Relaxed structures from a DFT study of interstitial H in amorphous In-Ga-Zn oxide (In:Ga:Zn = 4:2:3)

They can include metastable forms and reference structures, such as a clean host or a free molecule. Learned potentials proposed many of the starting structures, and made any amorphous part.

A periodic cell (Ga16HIn32O96Zn24, charge -1), relaxed in HSE06:
169
Lattice="13.0345 0 0 0 13.0345 0 0 0 13.0345" pbc="T T T"
Zn 8.887 0.096 0.049
O 12.709 4.062 0.19
O 0.43 1.09 0.435
In 8.174 4.092 0.39
In 12.559 6.281 0.412
O 10.724 7.562 0.414
O 5.763 0.296 0.837
O 7.635 8.421 0.795
O 12.163 10.72 0.829
In 3.22 5.442 0.895
O 8.145 11.492 0.907
Zn 9.034 6.92 0.97
O 6.265 3.337 1.071
Zn 0.916 9.795 1.262
Zn 11.273 9.123 1.495
O 4.719 10.079 1.49
In 12.004 12.715 1.476
O 8.346 1.26 1.638
O 3.154 0.963 1.677
Ga 6.587 1.634 1.724
H 2.746 8.007 1.674
In 6.165 11.516 1.735
O 13 8.114 1.781
O 11.421 2.157 1.856
Ga 1.404 1.27 1.973
O 8.651 5.307 2.07
O 3.159 7.318 2.208
Zn 12.645 3.635 2.253
O 12.47 5.504 2.398
O 3.445 4.384 2.592
Zn 5.226 3.856 2.719
Zn 7.813 8.9 2.683
Zn 9.137 11.312 2.687
O 9.845 9.412 2.788
O 1.838 10.512 2.769
O 0.482 12.932 2.925
In 9.828 1.683 3
Zn 3.684 10.513 3.143
O 10.471 12.646 3.077
O 1.053 2.633 3.173
O 7.346 10.698 3.311
Zn 4.1 0.777 3.405
O 5.743 1.923 3.377
O 4.916 12.022 3.499
In 0.028 7.029 3.567
Ga 7.854 5.541 3.691
O 7.453 7.391 3.782
Ga 3.312 7.758 4.022
Ga 0.819 11.449 4.04
O 6.293 4.642 4.128
O 8.645 2.966 4.229
In 2.302 4.336 4.321
O 4.359 9.158 4.519
O 12.621 10.116 4.604
O 1.542 7.845 4.716
In 10.702 9.308 4.703
Zn 0.831 1.401 4.772
Zn 6.122 11.092 4.761
O 2.896 0.886 4.894
O 10.918 1.802 4.858
O 11.555 7.405 4.927
O 3.573 6.229 4.963
In 6.753 2.58 5.101
O 8.728 5.513 5.309
O 9.786 11.083 5.333
In 11.005 12.779 5.287
Ga 10.045 3.341 5.429
O 2.036 11.105 5.436
O 3.858 3.534 5.543
O 0.003 12.768 5.504
O 11.264 4.709 5.57
Ga 7.547 7.892 5.558
Zn 3.47 12.288 5.824
In 5.141 5.253 5.936
Ga 10.306 6.389 5.861
O 9.324 8.217 5.986
In 1.094 9.378 6.044
O 6.997 9.668 5.984
O 7.11 0.872 6.255
In 0.159 4.388 6.311
O 0.934 2.472 6.394
O 6.117 7.151 6.448
O 5.105 11.451 6.429
Zn 2.565 6.697 6.645
In 4.993 9.129 6.633
In 3.023 2.073 6.825
O 6.505 3.818 6.775
In 8.594 10.666 6.93
O 2.924 8.61 7.079
O 9.377 3.196 7.167
Zn 8.139 5.009 7.233
O 10.325 13.013 7.272
In 0.939 12.328 7.371
O 1.104 5.813 7.526
O 2.824 0.04 7.57
O 9.719 6.18 7.643
In 8.633 1.141 7.695
O 3.993 5.69 7.72
O 0.3 10.378 7.657
In 5.779 12.948 7.741
O 4.863 1.849 8.068
O 7.831 12.12 8.269
O 12.265 4.021 8.379
Ga 9.913 7.845 8.478
O 11.754 7.804 8.467
O 9.287 9.612 8.521
Ga 6.098 3.28 8.596
Ga 10.535 3.561 8.641
O 12.977 0.558 8.689
Zn 2.601 4.74 8.734
O 2.331 2.83 8.761
O 5.135 9.188 8.772
Ga 11.223 0.227 8.898
O 7.038 5.099 8.868
Zn 0.427 2.458 8.963
Zn 12.789 9.326 9.139
O 7.326 1.973 9.154
In 3.052 8.779 9.183
O 10.241 1.765 9.294
In 12.915 6.252 9.31
In 5.219 6.122 9.358
O 1.192 8.029 9.749
O 5.202 12.433 9.663
Zn 3.764 1.986 9.824
O 4.82 4.018 9.857
O 2.525 10.641 9.93
O 9.611 4.214 10.028
In 8.856 11.164 10.035
O 10.743 11.969 10.052
O 1.452 5.153 10.239
O 9.444 7.42 10.216
O 3.703 7.133 10.286
Ga 6.055 9.094 10.349
Ga 3.567 12.04 10.384
In 8.275 5.719 10.488
O 6.593 7.274 10.518
Zn 6.392 0.449 10.772
In 8.716 2.378 10.774
O 2.738 0.617 10.928
O 0.039 2.37 11.016
O 12.322 9.665 10.99
O 7.288 10.262 10.975
Zn 2.015 6.908 11.197
O 8.205 0.298 11.261
O 12.213 6.556 11.339
Zn 0.848 0.641 11.444
In 10.904 8.202 11.432
Zn 1.167 10.296 11.379
O 5.078 1.721 11.46
O 7.265 3.774 11.521
O 0.219 11.953 11.598
O 9.931 10.177 11.844
Ga 11.512 11.342 11.752
In 1.243 3.929 11.871
In 5.214 3.767 11.993
O 5.105 8.932 11.968
O 4.04 11.705 12.182
O 9.645 2.828 12.607
O 3.149 3.619 12.645
O 8.073 6.042 12.557
In 6.261 7.285 12.662
Zn 8.213 9.969 12.727
O 10.852 0.028 12.792
In 3.917 0.673 12.843
In 11.643 2.262 12.755
O 2.176 9.44 12.827
O 1.603 6.119 12.902
Ga 3.922 10.003 12.885
O 5.05 5.692 13.002

A periodic cell (Ga16HIn32O96Zn24, charge -1), relaxed in r2SCAN:
169
Lattice="13.0345 0 0 0 13.0345 0 0 0 13.0345" pbc="T T T"
Zn 8.926 0.131 0.017
O 12.678 4.027 0.198
In 8.152 4.133 0.355
In 12.488 6.228 0.442
O 10.719 7.597 0.417
O 0.492 1.083 0.46
O 11.758 10.81 0.722
O 5.727 0.318 0.794
O 7.577 8.445 0.789
O 8.213 11.514 0.871
O 6.245 3.353 0.998
Zn 9.026 6.977 0.958
In 3.268 5.939 1.162
O 4.816 10.081 1.434
In 12.033 12.731 1.425
Zn 11.436 9.106 1.493
O 8.343 1.238 1.618
Zn 1.598 8.975 1.586
Ga 6.59 1.647 1.654
In 6.239 11.546 1.698
O 3.158 0.949 1.753
O 11.412 2.058 1.807
O 13.023 7.951 1.883
Ga 1.411 1.273 2.034
O 8.612 5.361 2.043
Zn 12.512 3.63 2.192
O 3.037 7.655 2.265
O 12.051 5.442 2.384
O 3.415 4.41 2.505
Zn 5.201 3.879 2.613
Zn 9.227 11.239 2.606
Zn 7.813 8.877 2.696
O 9.871 9.329 2.741
O 1.931 10.471 2.772
In 9.842 1.599 2.993
O 0.464 12.939 2.962
O 0.945 2.688 3.148
Zn 3.8 10.459 3.104
O 10.499 12.606 3.109
Zn 4.205 0.696 3.347
O 5.771 1.975 3.322
O 7.414 10.693 3.294
O 5.011 11.981 3.479
Ga 7.859 5.584 3.676
In 0.066 6.68 3.676
O 7.385 7.405 3.851
O 6.297 4.646 4.043
Ga 0.9 11.438 3.975
Ga 3.221 7.813 4.071
O 8.732 2.873 4.236
In 2.086 4.415 4.16
O 4.361 9.167 4.563
In 10.72 9.264 4.649
Zn 0.139 1.711 4.732
O 1.462 7.93 4.749
O 12.526 10.375 4.682
O 11.119 1.839 4.823
Zn 6.231 11.156 4.769
H 3.964 2.708 4.886
O 3.413 1.022 5.046
O 3.515 6.247 4.985
O 11.612 7.406 4.973
In 6.827 2.529 5.052
O 3.792 3.566 5.336
O 8.79 5.417 5.261
O 9.743 11.012 5.301
In 11.099 12.591 5.26
Ga 10.13 3.36 5.386
O 2.001 11.171 5.484
O 11.332 4.742 5.559
Ga 7.518 7.937 5.621
O 0.041 12.996 5.594
In 5.179 5.293 5.796
Ga 10.301 6.409 5.849
O 1.131 2.906 5.938
Zn 3.487 12.318 5.861
O 9.319 8.18 5.965
O 6.977 9.69 6.017
In 1.028 9.399 6.089
O 7.15 0.808 6.192
O 5.133 11.486 6.445
In 0.06 4.505 6.618
O 6.152 7.122 6.596
In 4.907 9.306 6.62
O 6.483 3.814 6.677
Zn 2.587 6.68 6.728
In 2.916 2.059 6.869
In 8.613 10.694 6.955
O 9.438 3.186 7.118
O 2.903 8.636 7.138
Zn 8.171 4.952 7.2
O 10.356 12.95 7.236
In 0.91 12.329 7.395
O 0.944 6.095 7.509
O 2.788 0.036 7.615
In 8.669 1.125 7.647
O 4.035 5.575 7.604
O 9.739 6.161 7.634
O 0.244 10.382 7.719
In 5.8 13.018 7.771
O 4.819 1.879 7.987
O 7.839 12.149 8.288
Ga 6.038 3.332 8.538
O 12.252 3.979 8.5
Ga 9.9 7.826 8.507
O 11.736 7.854 8.639
O 9.19 9.571 8.551
O 12.968 0.658 8.656
O 2.286 2.907 8.694
Ga 10.502 3.512 8.675
O 5.185 8.979 8.745
O 6.981 5.133 8.778
In 5.436 6.609 8.837
Ga 11.238 0.208 8.894
O 7.316 2.039 9.009
Zn 3.014 4.765 9.12
Zn 0.469 2.493 9.18
O 10.197 1.716 9.29
In 3.023 8.746 9.259
Zn 12.809 9.375 9.258
In 12.973 6.287 9.434
O 5.167 12.298 9.629
Zn 3.785 1.988 9.805
O 4.727 3.909 9.825
O 1.201 8.017 9.938
O 9.524 4.173 10.005
O 3.698 6.886 10.026
O 2.493 10.599 9.996
O 10.811 11.921 10.038
In 8.863 11.206 10.058
O 9.408 7.357 10.221
O 1.499 5.072 10.31
Ga 6.094 9.19 10.355
Ga 3.504 12.049 10.383
In 8.191 5.692 10.469
O 6.636 7.363 10.459
In 8.561 2.339 10.732
O 2.698 0.646 10.828
Zn 6.305 0.102 10.965
O 7.186 10.447 11.032
O 0.047 2.348 11.087
O 12.33 9.628 11.107
O 8.175 0.236 11.23
Zn 2.153 6.819 11.25
O 5.19 1.628 11.385
O 12.164 6.48 11.39
In 10.872 8.167 11.417
Zn 0.857 0.607 11.507
O 7.2 3.852 11.46
Zn 1.157 10.254 11.57
O 9.847 10.135 11.726
O 0.227 11.923 11.651
Ga 11.498 11.289 11.826
In 5.153 3.748 11.949
O 5.002 8.909 11.852
In 1.33 3.873 12.02
O 3.995 11.791 12.197
O 3.188 3.1 12.524
O 9.552 2.81 12.564
O 8.036 6.09 12.551
In 6.216 7.29 12.599
O 10.86 0.138 12.714
In 11.579 2.248 12.688
Zn 8.225 9.957 12.734
In 3.822 0.882 12.81
O 2.269 9.314 12.822
O 1.649 5.99 12.938
Ga 3.951 10.061 12.861
O 4.929 5.723 12.975

A periodic cell (Ga16HIn32O96Zn24, charge -1), relaxed in HSE06:
169
Lattice="13.0345 0 0 0 13.0345 0 0 0 13.0345" pbc="T T T"
Zn 8.919 0.136 0.008
O 12.703 4.031 0.193
In 8.147 4.139 0.35
In 12.512 6.226 0.444
O 10.736 7.586 0.409
O 0.47 1.076 0.478
O 11.722 10.822 0.719
O 5.716 0.332 0.844
O 7.594 8.436 0.778
Zn 9.036 6.966 0.94
O 8.195 11.518 0.864
O 6.252 3.367 1.006
In 3.281 5.931 1.16
O 4.838 10.087 1.431
In 12.009 12.737 1.415
Zn 11.441 9.102 1.49
O 8.349 1.273 1.599
Zn 1.624 8.946 1.571
Ga 6.598 1.668 1.662
In 6.237 11.557 1.707
O 3.141 0.941 1.754
O 11.401 2.086 1.81
O -0.001 7.948 1.879
Ga 1.395 1.246 2.045
O 8.6 5.357 2.037
Zn 12.54 3.631 2.191
O 3.061 7.635 2.271
O 12.092 5.448 2.376
O 3.423 4.42 2.506
Zn 5.209 3.885 2.632
Zn 9.226 11.244 2.59
Zn 7.817 8.883 2.686
O 9.881 9.346 2.747
O 1.949 10.447 2.745
O 0.446 12.896 2.939
In 9.833 1.629 2.978
Zn 3.812 10.444 3.096
O 10.466 12.638 3.118
O 0.947 2.661 3.162
Zn 4.216 0.706 3.343
O 5.787 1.985 3.331
O 7.414 10.701 3.292
O 5.003 11.979 3.479
Ga 7.852 5.584 3.671
In 0.068 6.691 3.678
O 7.387 7.403 3.839
Ga 0.885 11.39 3.923
In 2.089 4.425 4.15
O 6.295 4.657 4.063
Ga 3.231 7.799 4.075
O 8.71 2.847 4.246
O 4.358 9.161 4.576
In 10.732 9.27 4.645
O 12.574 10.284 4.641
Zn 0.116 1.719 4.754
O 11.093 1.87 4.819
O 1.481 7.904 4.776
Zn 6.21 11.145 4.763
H 3.931 2.708 4.929
O 11.596 7.398 4.948
O 3.534 6.248 4.995
O 3.483 1.049 5.07
In 6.816 2.526 5.067
O 8.813 5.381 5.236
O 3.76 3.581 5.347
O 9.794 11.011 5.348
In 11.03 12.672 5.267
Ga 10.093 3.391 5.387
O 1.985 11.195 5.436
O 11.329 4.743 5.59
Ga 7.507 7.939 5.604
O 13.007 12.987 5.587
In 5.17 5.29 5.813
Ga 10.291 6.415 5.832
O 9.307 8.183 5.909
Zn 3.465 12.328 5.858
O 1.109 2.879 5.98
O 6.968 9.69 6.015
In 1.059 9.422 6.061
O 7.136 0.821 6.218
O 5.114 11.481 6.45
In 0.049 4.484 6.63
O 6.167 7.107 6.587
In 4.906 9.309 6.625
O 6.463 3.808 6.684
Zn 2.575 6.687 6.719
In 2.905 2.05 6.883
In 8.606 10.67 6.945
O 9.42 3.19 7.123
O 2.914 8.646 7.141
Zn 8.157 4.956 7.207
O 10.329 13.006 7.244
In 0.858 12.341 7.367
O 0.96 6.044 7.526
O 2.727 0.038 7.584
O 4.033 5.593 7.618
O 9.703 6.193 7.607
In 8.641 1.134 7.67
O 0.279 10.378 7.7
In 5.791 13.007 7.758
O 4.81 1.859 7.997
O 7.841 12.122 8.273
Ga 6.025 3.322 8.545
O 12.24 3.956 8.5
Ga 9.914 7.81 8.523
O 9.215 9.555 8.525
O 11.746 7.824 8.64
O 12.938 0.644 8.655
O 2.281 2.883 8.709
Ga 10.492 3.507 8.67
O 5.198 8.973 8.738
O 6.965 5.134 8.786
In 5.431 6.607 8.846
Ga 11.209 0.223 8.904
O 7.309 2.043 9.028
Zn 3.007 4.736 9.102
Zn 0.453 2.475 9.189
Zn 12.816 9.356 9.228
O 10.181 1.729 9.304
In 3.032 8.753 9.251
In 13.004 6.293 9.442
O 5.162 12.328 9.622
Zn 3.777 1.976 9.822
O 4.721 3.898 9.829
O 1.218 8.018 9.92
O 9.501 4.187 9.978
O 3.723 6.93 10.042
O 2.534 10.588 10.022
In 8.879 11.16 10.028
O 10.788 11.93 10.041
O 9.427 7.346 10.233
O 1.516 5.076 10.317
Ga 6.1 9.173 10.351
Ga 3.524 12.045 10.414
In 8.185 5.695 10.466
O 6.641 7.354 10.458
In 8.567 2.364 10.741
Zn 6.317 0.154 10.926
O 2.703 0.628 10.864
O 7.211 10.425 10.995
O 0.056 2.345 11.106
O 12.33 9.623 11.081
O 8.171 0.282 11.236
Zn 2.174 6.819 11.247
O 5.179 1.637 11.412
O 12.199 6.49 11.396
In 10.895 8.154 11.419
Zn 0.855 0.598 11.54
O 7.191 3.852 11.468
Zn 1.161 10.249 11.561
O 9.856 10.12 11.712
O 0.216 11.912 11.657
Ga 11.496 11.272 11.819
O 5.046 8.915 11.871
In 5.15 3.752 11.95
In 1.34 3.874 12.016
O 4.026 11.79 12.214
O 9.575 2.872 12.547
O 3.19 3.11 12.521
O 8.033 6.083 12.54
In 6.23 7.284 12.597
O 10.855 0.169 12.725
In 11.579 2.267 12.702
Zn 8.226 9.966 12.72
In 3.835 0.878 12.829
O 2.292 9.319 12.813
O 1.671 5.995 12.942
Ga 3.972 10.059 12.862
O 4.937 5.733 12.976

A periodic cell (Ga16In32O96Zn24), relaxed in r2SCAN:
168
Lattice="13.0345 0 0 0 13.0345 0 0 0 13.0345" pbc="T T T"
O 12.655 4.108 0.154
In 8.159 4.169 0.321
In 12.606 6.29 0.392
O 10.73 7.548 0.426
O 0.459 1.119 0.461
O 5.756 0.313 0.707
O 11.697 10.895 0.665
O 7.569 8.484 0.771
O 6.277 3.351 0.931
Zn 8.989 7.013 0.926
O 8.183 11.552 0.851
In 3.231 5.864 1.119
Zn 11.314 9.201 1.385
O 4.806 10.069 1.417
In 11.967 12.795 1.407
O 8.373 1.301 1.547
Zn 1.649 9.036 1.483
Ga 6.607 1.636 1.589
O 3.181 0.895 1.694
O 12.973 8.148 1.702
In 6.196 11.57 1.689
O 11.414 2.207 1.814
Ga 1.44 1.158 2.005
O 8.68 5.364 2.028
Zn 12.672 3.638 2.137
O 2.858 7.529 2.268
O 3.509 4.307 2.403
O 12.983 5.477 2.423
Zn 5.343 3.913 2.549
Zn 9.192 11.346 2.58
Zn 7.813 8.945 2.669
O 9.844 9.431 2.712
O 1.974 10.425 2.756
O 0.437 12.87 2.91
In 9.812 1.73 2.966
O 1.062 2.622 3.11
Zn 3.836 10.366 3.134
O 10.459 12.718 3.095
O 5.769 1.941 3.235
O 7.399 10.765 3.29
Zn 4.183 0.742 3.357
In 13.031 7.153 3.529
O 4.949 11.981 3.489
Ga 7.887 5.611 3.648
O 7.45 7.439 3.814
Ga 0.885 11.372 3.914
O 6.308 4.724 4.011
Ga 3.184 7.607 4.054
In 2.616 3.762 4.154
O 8.629 2.792 4.314
O 4.311 8.973 4.515
In 10.658 9.367 4.637
O 12.616 10.162 4.564
Zn 0.234 1.712 4.714
O 2.982 0.981 4.835
O 11.154 1.977 4.796
O 11.496 7.463 4.837
O 1.459 7.788 4.837
Zn 6.264 11.289 4.776
O 3.332 5.943 4.888
In 6.598 2.548 5.074
O 8.876 5.358 5.19
O 9.774 11.121 5.321
In 11.005 12.82 5.258
O 4.26 3.323 5.392
Ga 10.049 3.464 5.359
O 11.363 4.795 5.526
O 1.956 11.158 5.451
Ga 7.491 7.984 5.58
O 13.018 13.025 5.567
O 1.29 3.161 5.731
Zn 3.436 12.344 5.723
In 5.156 5.26 5.807
Ga 10.294 6.446 5.815
O 9.289 8.233 5.946
O 6.957 9.738 5.975
In 1.038 9.385 6.091
O 7.041 0.796 6.173
O 5.055 11.489 6.374
O 6.101 7.152 6.51
In 4.889 9.3 6.547
In 0.014 4.474 6.645
In 3.1 2.067 6.75
O 6.582 3.873 6.714
Zn 2.541 6.651 6.691
In 8.601 10.712 6.937
O 9.466 3.215 7.124
O 2.894 8.615 7.09
O 10.306 0.026 7.235
Zn 8.206 4.959 7.237
In 0.931 12.357 7.34
O 0.877 6.113 7.44
O 2.827 0.068 7.512
In 8.597 1.183 7.601
O 4.014 5.643 7.583
O 9.717 6.216 7.588
O 0.242 10.417 7.685
In 5.758 12.961 7.759
O 4.875 1.866 8.003
O 7.815 12.166 8.257
O 2.295 2.9 8.541
Ga 6.066 3.37 8.538
O 12.274 3.928 8.497
Ga 9.898 7.864 8.49
O 9.179 9.602 8.539
O 12.965 0.664 8.603
O 11.737 7.891 8.573
Ga 10.518 3.498 8.686
O 5.196 9.026 8.686
O 6.966 5.2 8.792
In 5.438 6.665 8.816
Ga 11.227 0.252 8.881
O 7.346 2.097 9.011
Zn 3.008 4.734 9.039
Zn 0.524 2.458 9.159
In 3.036 8.802 9.209
Zn 12.791 9.416 9.221
O 10.21 1.741 9.333
In 12.985 6.345 9.392
O 5.158 12.29 9.633
Zn 3.791 1.998 9.747
O 4.709 3.926 9.781
O 1.211 8.058 9.869
O 2.472 10.647 9.932
O 9.525 4.225 9.97
O 3.735 6.975 10.012
In 8.858 11.249 10.037
O 10.814 11.939 10.008
O 1.515 5.096 10.224
O 9.433 7.374 10.204
Ga 6.1 9.245 10.309
O 6.651 7.431 10.434
Ga 3.482 12.081 10.366
In 8.189 5.731 10.459
In 8.577 2.373 10.721
O 2.685 0.691 10.784
Zn 6.305 0.119 10.957
O 7.179 10.505 11.006
O 0.069 2.378 11.069
O 12.328 9.648 11.079
O 8.178 0.259 11.197
Zn 2.191 6.855 11.171
O 5.189 1.66 11.342
O 7.199 3.89 11.422
O 12.205 6.537 11.355
In 10.873 8.184 11.416
Zn 0.857 0.635 11.523
Zn 1.16 10.279 11.507
O 0.231 11.948 11.616
O 9.842 10.144 11.709
O 5.019 8.97 11.815
Ga 11.501 11.314 11.779
In 5.156 3.782 11.906
In 1.324 3.915 11.951
O 3.952 11.826 12.179
O 9.569 2.891 12.526
O 3.183 3.159 12.496
O 7.998 6.127 12.538
In 6.19 7.336 12.562
O 10.85 0.231 12.687
In 11.57 2.315 12.669
O 2.294 9.322 12.735
Zn 8.204 10.002 12.704
In 3.833 0.923 12.765
O 1.683 6.015 12.833
Ga 3.962 10.1 12.826
Zn 8.918 0.151 13.015
O 4.93 5.748 12.972
